Relaxed surfaces of Tb3Pd3Ga8 (Cmcm)

Miller indices refer to the conventional cell with roughly a = 4.1 Å, b = 37.0 Å, c = 6.6 Å. A slab's termination, or an adsorbate's site, needn't be the most stable one. Unless it was free, the lattice is the bulk crystal's, which may come from another functional.

A (100) slab (80 Ga, 30 Pd and 30 Tb atoms), relaxed in r2SCAN:
140
Lattice="6.5922 0 0 0 35.7374 0 0 0 24.0556" pbc="T T F"
Ga 3.649 7.758 7.545
Ga 6.239 7.758 7.545
Ga 0.353 27.979 7.545
Ga 2.943 27.979 7.545
Ga 0.384 4.988 7.627
Ga 2.912 4.988 7.627
Ga 0.349 15.257 7.557
Ga 2.948 15.257 7.557
Ga 3.645 20.48 7.557
Ga 6.244 20.48 7.557
Ga 3.68 30.749 7.627
Ga 6.208 30.749 7.627
Pd 1.648 9.461 7.729
Tb 4.944 10.512 7.692
Tb 1.648 12.47 7.707
Tb 4.944 23.267 7.707
Tb 1.648 25.225 7.692
Pd 4.944 26.276 7.729
Ga 4.944 0.992 7.779
Tb 1.648 2.034 7.847
Pd 4.944 3.445 7.764
Pd 4.944 13.607 7.814
Pd 1.648 22.13 7.814
Pd 1.648 32.293 7.764
Tb 4.944 33.703 7.847
Ga 1.648 34.746 7.779
Ga 0 17.869 7.957
Ga 3.296 17.869 7.957
Tb 1.648 7.283 9.734
Tb 4.944 28.454 9.734
Ga 0 0 9.83
Ga 3.296 0 9.83
Tb 4.944 5.633 9.752
Ga 0.361 10.211 9.839
Ga 2.935 10.211 9.839
Ga 3.657 25.527 9.839
Ga 6.231 25.527 9.839
Tb 1.648 30.105 9.752
Ga 3.631 2.735 9.889
Ga 6.257 2.735 9.889
Pd 4.944 8.537 9.914
Ga 3.648 12.792 9.854
Ga 6.24 12.792 9.854
Pd 1.648 14.463 9.911
Tb 4.944 15.876 9.863
Ga 1.648 16.902 9.879
Ga 4.944 18.835 9.879
Tb 1.648 19.861 9.863
Pd 4.944 21.275 9.911
Ga 0.352 22.945 9.854
Ga 2.944 22.945 9.854
Pd 1.648 27.2 9.914
Ga 0.335 33.002 9.889
Ga 2.961 33.002 9.889
Pd 1.648 4.317 9.996
Pd 4.944 31.42 9.996
Ga 4.944 0.968 12.028
Tb 1.648 1.895 12.028
Pd 4.944 3.423 12.028
Ga 0.318 5.135 12.028
Ga 2.979 5.135 12.028
Ga 3.629 7.674 12.028
Ga 6.259 7.674 12.028
Pd 1.648 9.38 12.028
Tb 4.944 10.592 12.028
Tb 1.648 12.283 12.028
Pd 4.944 13.528 12.028
Ga 0.32 15.161 12.028
Ga 2.976 15.161 12.028
Ga 0 17.869 12.028
Ga 3.296 17.869 12.028
Ga 3.616 20.576 12.028
Ga 6.272 20.576 12.028
Pd 1.648 22.209 12.028
Tb 4.944 23.455 12.028
Tb 1.648 25.146 12.028
Pd 4.944 26.357 12.028
Ga 0.333 28.063 12.028
Ga 2.963 28.063 12.028
Ga 3.614 30.602 12.028
Ga 6.275 30.602 12.028
Pd 1.648 32.314 12.028
Tb 4.944 33.842 12.028
Ga 1.648 34.769 12.028
Pd 1.648 4.317 14.06
Pd 4.944 8.537 14.142
Pd 1.648 14.463 14.144
Pd 4.944 21.275 14.144
Pd 1.648 27.2 14.142
Pd 4.944 31.42 14.06
Ga 0 0 14.226
Ga 3.296 0 14.226
Ga 3.631 2.735 14.167
Ga 6.257 2.735 14.167
Ga 0.361 10.211 14.216
Ga 2.935 10.211 14.216
Ga 3.648 12.792 14.202
Ga 6.24 12.792 14.202
Tb 4.944 15.876 14.193
Ga 1.648 16.902 14.176
Ga 4.944 18.835 14.176
Tb 1.648 19.861 14.193
Ga 0.352 22.945 14.202
Ga 2.944 22.945 14.202
Ga 3.657 25.527 14.216
Ga 6.231 25.527 14.216
Ga 0.335 33.002 14.167
Ga 2.961 33.002 14.167
Tb 4.944 5.633 14.304
Tb 1.648 7.283 14.322
Tb 4.944 28.454 14.322
Tb 1.648 30.105 14.304
Ga 0 17.869 16.098
Ga 3.296 17.869 16.098
Tb 1.648 2.034 16.209
Pd 4.944 13.607 16.241
Pd 1.648 22.13 16.241
Tb 4.944 33.703 16.209
Ga 4.944 0.992 16.276
Pd 4.944 3.445 16.292
Pd 1.648 9.461 16.326
Tb 1.648 12.47 16.349
Tb 4.944 23.267 16.349
Pd 4.944 26.276 16.326
Pd 1.648 32.293 16.292
Ga 1.648 34.746 16.276
Ga 0.384 4.988 16.429
Ga 2.912 4.988 16.429
Tb 4.944 10.512 16.363
Tb 1.648 25.225 16.363
Ga 3.68 30.749 16.429
Ga 6.208 30.749 16.429
Ga 3.649 7.758 16.511
Ga 6.239 7.758 16.511
Ga 0.349 15.257 16.498
Ga 2.948 15.257 16.498
Ga 3.645 20.48 16.498
Ga 6.244 20.48 16.498
Ga 0.353 27.979 16.511
Ga 2.943 27.979 16.511

A (110) slab (48 Ga, 18 Pd and 18 Tb atoms), relaxed in r2SCAN:
84
Lattice="6.5922 0 0 0 17.9998 0 0 0 28.0766" pbc="T T F"
Ga 4.944 1.364 8.121
Tb 1.648 2.576 8.186
Pd 4.944 3.84 8.216
Ga 0.381 5.42 8.195
Ga 2.915 5.42 8.195
Ga 3.658 8.107 8.358
Ga 6.23 8.107 8.358
Pd 1.648 9.775 8.703
Tb 4.944 10.834 8.784
Tb 1.648 12.716 8.959
Ga 0.351 15.491 9.122
Ga 2.945 15.491 9.122
Pd 4.944 13.903 9.178
Ga 0.23 0.151 9.722
Ga 3.067 0.151 9.722
Ga 3.625 2.903 10.281
Ga 6.263 2.903 10.281
Tb 4.944 5.765 10.411
Pd 1.648 4.502 10.493
Tb 1.648 7.43 10.51
Pd 4.944 8.625 10.807
Ga 0.353 10.328 10.875
Ga 2.943 10.328 10.875
Ga 3.643 12.924 11.129
Ga 6.245 12.924 11.129
Pd 1.648 14.569 11.407
Tb 4.944 16.049 11.429
Ga 1.648 16.985 11.806
Ga 4.944 0.907 11.911
Tb 1.648 1.867 12.298
Pd 4.944 3.335 12.467
Ga 0.345 5.012 12.646
Ga 2.951 5.012 12.646
Ga 3.647 7.596 12.851
Ga 6.241 7.596 12.851
Pd 1.648 9.277 12.942
Tb 4.944 10.486 13.113
Tb 1.648 12.154 13.243
Pd 4.944 13.442 13.341
Ga 0.309 15.039 13.585
Ga 2.987 15.039 13.585
Ga 0 17.738 14.038
Ga 3.296 17.738 14.038
Ga 3.605 2.438 14.492
Ga 6.283 2.438 14.492
Pd 1.648 4.035 14.736
Tb 4.944 5.324 14.833
Tb 1.648 6.991 14.964
Pd 4.944 8.2 15.134
Ga 0.351 9.882 15.225
Ga 2.945 9.882 15.225
Ga 3.641 12.465 15.431
Ga 6.247 12.465 15.431
Pd 1.648 14.142 15.609
Tb 4.944 15.61 15.779
Ga 1.648 16.57 16.166
Ga 4.944 0.492 16.27
Tb 1.648 1.428 16.648
Pd 4.944 2.908 16.67
Ga 0.347 4.553 16.947
Ga 2.949 4.553 16.947
Ga 3.649 7.149 17.202
Ga 6.239 7.149 17.202
Pd 1.648 8.852 17.27
Tb 4.944 10.047 17.566
Pd 4.944 12.975 17.583
Tb 1.648 11.712 17.666
Ga 0.329 14.574 17.796
Ga 2.967 14.574 17.796
Ga 3.526 17.326 18.354
Ga 6.363 17.326 18.354
Pd 1.648 3.574 18.898
Ga 3.647 1.986 18.955
Ga 6.241 1.986 18.955
Tb 4.944 4.761 19.117
Tb 1.648 6.643 19.293
Pd 4.944 7.703 19.374
Ga 0.362 9.371 19.718
Ga 2.934 9.371 19.718
Ga 3.678 12.057 19.882
Ga 6.211 12.057 19.882
Pd 1.648 13.637 19.861
Tb 4.944 14.901 19.89
Ga 1.648 16.113 19.956
